Relaxed structures from a DFT study of acetone adsorbed on bare Ir(111)

They can include metastable forms and reference structures, such as a clean host or a free molecule. Learned potentials proposed many of the starting structures, and made any amorphous part.

A slab (C3H6Ir64O), relaxed in r2SCAN+rVV10 with the first 32 atoms held:
74
Lattice="10.8437 0 0 -5.4218 9.3909 0 0 0 28" pbc="T T F"
Ir 0 1.565 5
Ir 2.711 1.565 5
Ir 5.422 1.565 5
Ir 8.133 1.565 5
Ir -1.355 3.913 5
Ir 1.355 3.913 5
Ir 4.066 3.913 5
Ir 6.777 3.913 5
Ir -2.711 6.261 5
Ir 0 6.261 5
Ir 2.711 6.261 5
Ir 5.422 6.261 5
Ir -4.066 8.608 5
Ir -1.355 8.608 5
Ir 1.355 8.608 5
Ir 4.066 8.608 5
Ir 1.355 0.783 7.213
Ir 4.066 0.783 7.213
Ir 6.777 0.783 7.213
Ir 9.488 0.783 7.213
Ir 0 3.13 7.213
Ir 2.711 3.13 7.213
Ir 5.422 3.13 7.213
Ir 8.133 3.13 7.213
Ir -1.355 5.478 7.213
Ir 1.355 5.478 7.213
Ir 4.066 5.478 7.213
Ir 6.777 5.478 7.213
Ir -2.711 7.826 7.213
Ir 0 7.826 7.213
Ir 2.711 7.826 7.213
Ir 5.422 7.826 7.213
Ir -1.351 2.345 9.389
Ir 1.361 2.344 9.389
Ir 4.072 2.341 9.392
Ir 6.783 2.343 9.387
Ir -2.704 4.693 9.387
Ir 0.005 4.695 9.389
Ir 2.716 4.693 9.39
Ir 5.427 4.693 9.391
Ir -4.058 7.041 9.392
Ir 1.358 7.042 9.391
Ir 4.071 7.04 9.39
Ir -1.352 7.053 9.416
Ir -5.416 9.388 9.389
Ir -2.7 9.384 9.411
Ir -0.007 9.382 9.416
Ir 2.714 9.387 9.389
Ir 0.004 1.563 11.563
Ir 2.708 1.586 11.557
Ir 5.432 1.58 11.559
Ir 8.138 1.565 11.564
Ir -1.352 3.908 11.564
Ir 1.359 3.91 11.563
Ir 4.072 3.911 11.564
Ir 6.782 3.91 11.563
Ir -2.719 6.244 11.559
Ir 0.014 6.236 11.559
Ir 2.721 6.255 11.564
Ir 5.426 6.256 11.564
Ir -4.086 8.6 11.557
Ir -1.341 8.6 11.647
Ir 1.384 8.608 11.559
Ir 4.07 8.607 11.563
O -1.61 8.767 13.753
H 0.105 6.709 14.17
H 1.013 8.198 14.182
C 0.254 7.635 14.745
C -1.008 8.405 14.772
H 0.622 7.404 15.743
H -2.523 9.341 15.951
C -1.604 8.778 16.087
H -1.796 7.87 16.666
H -0.879 9.364 16.659

A slab (C3H6Ir64O), relaxed in r2SCAN+rVV10 with the first 32 atoms held:
74
Lattice="10.8437 0 0 -5.4218 9.3909 0 0 0 28" pbc="T T F"
Ir 0 1.565 5
Ir 2.711 1.565 5
Ir 5.422 1.565 5
Ir 8.133 1.565 5
Ir -1.355 3.913 5
Ir 1.355 3.913 5
Ir 4.066 3.913 5
Ir 6.777 3.913 5
Ir -2.711 6.261 5
Ir 0 6.261 5
Ir 2.711 6.261 5
Ir 5.422 6.261 5
Ir -4.066 8.608 5
Ir -1.355 8.608 5
Ir 1.355 8.608 5
Ir 4.066 8.608 5
Ir 1.355 0.783 7.213
Ir 4.066 0.783 7.213
Ir 6.777 0.783 7.213
Ir 9.488 0.783 7.213
Ir 0 3.13 7.213
Ir 2.711 3.13 7.213
Ir 5.422 3.13 7.213
Ir 8.133 3.13 7.213
Ir -1.355 5.478 7.213
Ir 1.355 5.478 7.213
Ir 4.066 5.478 7.213
Ir 6.777 5.478 7.213
Ir -2.711 7.826 7.213
Ir 0 7.826 7.213
Ir 2.711 7.826 7.213
Ir 5.422 7.826 7.213
Ir -1.351 2.345 9.389
Ir 1.361 2.345 9.391
Ir 4.072 2.343 9.392
Ir 6.784 2.343 9.387
Ir -2.706 4.7 9.412
Ir 0.002 4.694 9.392
Ir 2.716 4.691 9.391
Ir 5.431 4.693 9.391
Ir -4.05 7.034 9.415
Ir -1.361 7.032 9.417
Ir 1.359 7.04 9.388
Ir 4.074 7.04 9.389
Ir -5.415 9.386 9.389
Ir -2.706 9.385 9.39
Ir 0.005 9.385 9.388
Ir 2.717 9.385 9.389
Ir 0.004 1.561 11.563
Ir 2.716 1.568 11.563
Ir 5.428 1.562 11.565
Ir 8.136 1.562 11.563
Ir -1.335 3.891 11.557
Ir 1.361 3.91 11.566
Ir 4.071 3.909 11.564
Ir 6.767 3.894 11.554
Ir -2.704 6.265 11.647
Ir 0.027 6.255 11.561
Ir 2.716 6.258 11.562
Ir 5.406 6.253 11.561
Ir -4.074 8.626 11.56
Ir -1.339 8.622 11.555
Ir 1.363 8.606 11.564
Ir 4.069 8.606 11.564
O -2.757 5.962 13.756
H -1.575 8.361 14.154
H -3.303 8.593 14.213
C -2.668 6.656 14.775
C -2.468 8.123 14.75
H -2.377 8.546 15.749
H 7.914 4.895 15.954
C -2.774 5.961 16.09
H -1.864 6.142 16.667
H -3.598 6.397 16.662

A slab (C3H6Ir64O), relaxed in r2SCAN+rVV10 with the first 32 atoms held:
74
Lattice="10.8437 0 0 -5.4218 9.3909 0 0 0 28" pbc="T T F"
Ir 0 1.565 5
Ir 2.711 1.565 5
Ir 5.422 1.565 5
Ir 8.133 1.565 5
Ir -1.355 3.913 5
Ir 1.355 3.913 5
Ir 4.066 3.913 5
Ir 6.777 3.913 5
Ir -2.711 6.261 5
Ir 0 6.261 5
Ir 2.711 6.261 5
Ir 5.422 6.261 5
Ir -4.066 8.608 5
Ir -1.355 8.608 5
Ir 1.355 8.608 5
Ir 4.066 8.608 5
Ir 1.355 0.783 7.213
Ir 4.066 0.783 7.213
Ir 6.777 0.783 7.213
Ir 9.488 0.783 7.213
Ir 0 3.13 7.213
Ir 2.711 3.13 7.213
Ir 5.422 3.13 7.213
Ir 8.133 3.13 7.213
Ir -1.355 5.478 7.213
Ir 1.355 5.478 7.213
Ir 4.066 5.478 7.213
Ir 6.777 5.478 7.213
Ir -2.711 7.826 7.213
Ir 0 7.826 7.213
Ir 2.711 7.826 7.213
Ir 5.422 7.826 7.213
Ir 1.357 2.346 9.392
Ir 4.072 2.344 9.391
Ir 6.786 2.345 9.391
Ir -1.35 2.352 9.412
Ir -2.695 4.685 9.415
Ir -0.005 4.686 9.416
Ir 2.715 4.692 9.388
Ir 5.429 4.692 9.389
Ir -4.059 7.038 9.39
Ir -1.349 7.037 9.39
Ir 1.361 7.038 9.387
Ir 4.073 7.038 9.389
Ir -5.417 9.388 9.388
Ir -2.705 9.388 9.391
Ir 0.006 9.387 9.391
Ir 2.718 9.387 9.387
Ir 0.02 1.543 11.556
Ir 8.123 1.547 11.555
Ir 2.716 1.562 11.566
Ir 5.426 1.561 11.564
Ir -1.349 3.918 11.648
Ir 1.382 3.908 11.561
Ir 4.071 3.91 11.562
Ir 6.761 3.905 11.562
Ir -2.719 6.278 11.558
Ir 0.016 6.274 11.556
Ir 2.717 6.259 11.564
Ir 5.423 6.259 11.564
Ir -4.063 8.605 11.563
Ir -1.35 8.611 11.563
Ir 1.361 8.605 11.565
Ir 4.07 8.605 11.563
O -1.334 3.615 13.757
H -2.351 6.091 14.159
H -0.61 6.203 14.203
C -1.471 5.792 14.749
C -1.377 4.315 14.775
H -1.524 6.222 15.747
H -1.246 2.54 15.955
C -1.328 3.615 16.091
H -2.228 3.86 16.662
H -0.479 3.992 16.668

A slab (C3H6Ir64O), relaxed in r2SCAN+rVV10 with the first 32 atoms held:
74
Lattice="10.8437 0 0 -5.4218 9.3909 0 0 0 28" pbc="T T F"
Ir 0 1.565 5
Ir 2.711 1.565 5
Ir 5.422 1.565 5
Ir 8.133 1.565 5
Ir -1.355 3.913 5
Ir 1.355 3.913 5
Ir 4.066 3.913 5
Ir 6.777 3.913 5
Ir -2.711 6.261 5
Ir 0 6.261 5
Ir 2.711 6.261 5
Ir 5.422 6.261 5
Ir -4.066 8.608 5
Ir -1.355 8.608 5
Ir 1.355 8.608 5
Ir 4.066 8.608 5
Ir 1.355 0.783 7.213
Ir 4.066 0.783 7.213
Ir 6.777 0.783 7.213
Ir 9.488 0.783 7.213
Ir 0 3.13 7.213
Ir 2.711 3.13 7.213
Ir 5.422 3.13 7.213
Ir 8.133 3.13 7.213
Ir -1.355 5.478 7.213
Ir 1.355 5.478 7.213
Ir 4.066 5.478 7.213
Ir 6.777 5.478 7.213
Ir -2.711 7.826 7.213
Ir 0 7.826 7.213
Ir 2.711 7.826 7.213
Ir 5.422 7.826 7.213
Ir -1.349 2.344 9.394
Ir 1.36 2.345 9.398
Ir 4.072 2.345 9.392
Ir 6.782 2.344 9.392
Ir -2.706 4.693 9.391
Ir 0.006 4.692 9.393
Ir 2.717 4.693 9.393
Ir 5.428 4.692 9.392
Ir -4.061 7.04 9.392
Ir -1.35 7.04 9.392
Ir 1.361 7.04 9.393
Ir 4.073 7.04 9.391
Ir -5.416 9.387 9.393
Ir -2.706 9.388 9.392
Ir 0.006 9.388 9.393
Ir 2.717 9.388 9.393
Ir 0.004 1.56 11.569
Ir 2.721 1.559 11.564
Ir 5.427 1.562 11.565
Ir 8.136 1.561 11.564
Ir -1.354 3.911 11.562
Ir 1.362 3.912 11.569
Ir 4.074 3.91 11.564
Ir 6.783 3.91 11.564
Ir -2.705 6.257 11.564
Ir 0.005 6.26 11.564
Ir 2.716 6.259 11.564
Ir 5.427 6.257 11.564
Ir -4.059 8.602 11.563
Ir -1.35 8.605 11.564
Ir 1.361 8.605 11.565
Ir 4.07 8.603 11.563
H 0.426 1.37 14.076
H 1.612 3.703 14.139
H -1.065 2.047 14.723
H 0.088 4.397 14.677
C -0.098 1.626 15.013
C 1.012 3.935 15.034
H -0.238 0.724 15.604
H 1.565 4.626 15.667
C 0.719 2.648 15.763
O 1.126 2.441 16.881

A slab (C3H6Ir64O), relaxed in rev-vdW-DF2 with the first 32 atoms held:
74
Lattice="10.9141 0 0 -5.4571 9.4519 0 0 0 28.182" pbc="T T F"
Ir 0 1.575 5.033
Ir 2.729 1.575 5.033
Ir 5.457 1.575 5.033
Ir 8.186 1.575 5.033
Ir -1.364 3.938 5.033
Ir 1.364 3.938 5.033
Ir 4.092 3.938 5.033
Ir 6.821 3.938 5.033
Ir -2.729 6.302 5.033
Ir 0 6.302 5.033
Ir 2.729 6.302 5.033
Ir 5.457 6.302 5.033
Ir -4.092 8.664 5.033
Ir -1.364 8.664 5.033
Ir 1.364 8.664 5.033
Ir 4.092 8.664 5.033
Ir 1.364 0.788 7.26
Ir 4.092 0.788 7.26
Ir 6.821 0.788 7.26
Ir 9.55 0.788 7.26
Ir 0 3.15 7.26
Ir 2.729 3.15 7.26
Ir 5.457 3.15 7.26
Ir 8.186 3.15 7.26
Ir -1.364 5.514 7.26
Ir 1.364 5.514 7.26
Ir 4.092 5.514 7.26
Ir 6.821 5.514 7.26
Ir -2.729 7.877 7.26
Ir 0 7.877 7.26
Ir 2.729 7.877 7.26
Ir 5.457 7.877 7.26
Ir -1.36 2.361 9.45
Ir 1.368 2.36 9.45
Ir 6.826 2.359 9.448
Ir -2.723 4.724 9.448
Ir 0.004 4.725 9.45
Ir -5.452 9.45 9.45
Ir 2.731 9.449 9.449
Ir 4.098 2.358 9.452
Ir 2.733 4.724 9.451
Ir 5.461 4.724 9.452
Ir -4.086 7.087 9.452
Ir -1.361 7.1 9.477
Ir 1.366 7.088 9.451
Ir 4.097 7.086 9.451
Ir -2.718 9.446 9.472
Ir -0.008 9.444 9.477
Ir 0.003 1.574 11.638
Ir 2.724 1.598 11.632
Ir 5.466 1.592 11.634
Ir 8.19 1.576 11.639
Ir -1.363 3.935 11.639
Ir 1.366 3.936 11.639
Ir 4.097 3.938 11.64
Ir 6.825 3.936 11.639
Ir -2.738 6.286 11.634
Ir 0.013 6.278 11.634
Ir 2.737 6.296 11.639
Ir 5.46 6.298 11.64
Ir -4.114 8.658 11.632
Ir 1.392 8.665 11.634
Ir 4.096 8.664 11.639
Ir -1.35 8.656 11.722
O -1.629 8.825 13.84
H 0.125 6.781 14.271
H 1.014 8.296 14.271
C 0.26 7.72 14.844
C -1.019 8.472 14.868
H 0.637 7.499 15.85
H -2.568 9.389 16.038
C -1.631 8.84 16.183
H 4.539 -0.001 16.76
H -1.812 7.927 16.773

A slab (C3H6Ir64O), relaxed in vdW-DF2 with the first 32 atoms held:
74
Lattice="11.2731 0 0 -5.6365 9.7628 0 0 0 29.1088" pbc="T T F"
Ir 0 1.627 5.198
Ir 2.818 1.627 5.198
Ir 5.637 1.627 5.198
Ir 8.455 1.627 5.198
Ir -1.409 4.068 5.198
Ir 1.409 4.068 5.198
Ir 4.227 4.068 5.198
Ir 7.045 4.068 5.198
Ir -2.818 6.509 5.198
Ir 0 6.509 5.198
Ir 2.818 6.509 5.198
Ir 5.637 6.509 5.198
Ir -4.227 8.949 5.198
Ir -1.409 8.949 5.198
Ir 1.409 8.949 5.198
Ir 4.227 8.949 5.198
Ir 1.409 0.814 7.499
Ir 4.227 0.814 7.499
Ir 7.045 0.814 7.499
Ir 9.864 0.814 7.499
Ir 0 3.254 7.499
Ir 2.818 3.254 7.499
Ir 5.637 3.254 7.499
Ir 8.455 3.254 7.499
Ir -1.409 5.695 7.499
Ir 1.409 5.695 7.499
Ir 4.227 5.695 7.499
Ir 7.045 5.695 7.499
Ir -2.818 8.136 7.499
Ir 0 8.136 7.499
Ir 2.818 8.136 7.499
Ir 5.637 8.136 7.499
Ir 0.002 0 9.755
Ir 8.455 -0.001 9.754
Ir -1.409 2.441 9.755
Ir 1.41 2.439 9.755
Ir 4.229 2.436 9.758
Ir 7.047 2.438 9.753
Ir -2.815 4.882 9.753
Ir 0.001 4.882 9.754
Ir 2.82 4.882 9.757
Ir 5.637 4.881 9.758
Ir -4.223 7.323 9.758
Ir -1.409 7.337 9.789
Ir 1.407 7.323 9.758
Ir 4.228 7.32 9.757
Ir -2.812 9.759 9.78
Ir -0.013 9.755 9.789
Ir 0.001 1.627 12.02
Ir 5.646 1.648 12.015
Ir 8.457 1.628 12.021
Ir 2.809 1.655 12.013
Ir -1.409 4.066 12.021
Ir 1.409 4.067 12.021
Ir 4.23 4.068 12.022
Ir 7.048 4.066 12.021
Ir -2.831 6.49 12.015
Ir 0.014 6.481 12.014
Ir 2.824 6.505 12.022
Ir 5.638 6.506 12.022
Ir -4.256 8.943 12.013
Ir 4.228 8.95 12.021
Ir 1.44 8.951 12.014
Ir -1.392 8.94 12.104
O -1.701 9.123 14.352
H 0.055 7.088 14.889
H 0.939 8.6 14.891
C 0.172 8.033 15.432
C -1.126 8.793 15.404
H 0.508 7.835 16.449
H -2.696 9.724 16.544
C -1.77 9.181 16.715
H 4.562 0.033 17.295
H -1.965 8.281 17.306
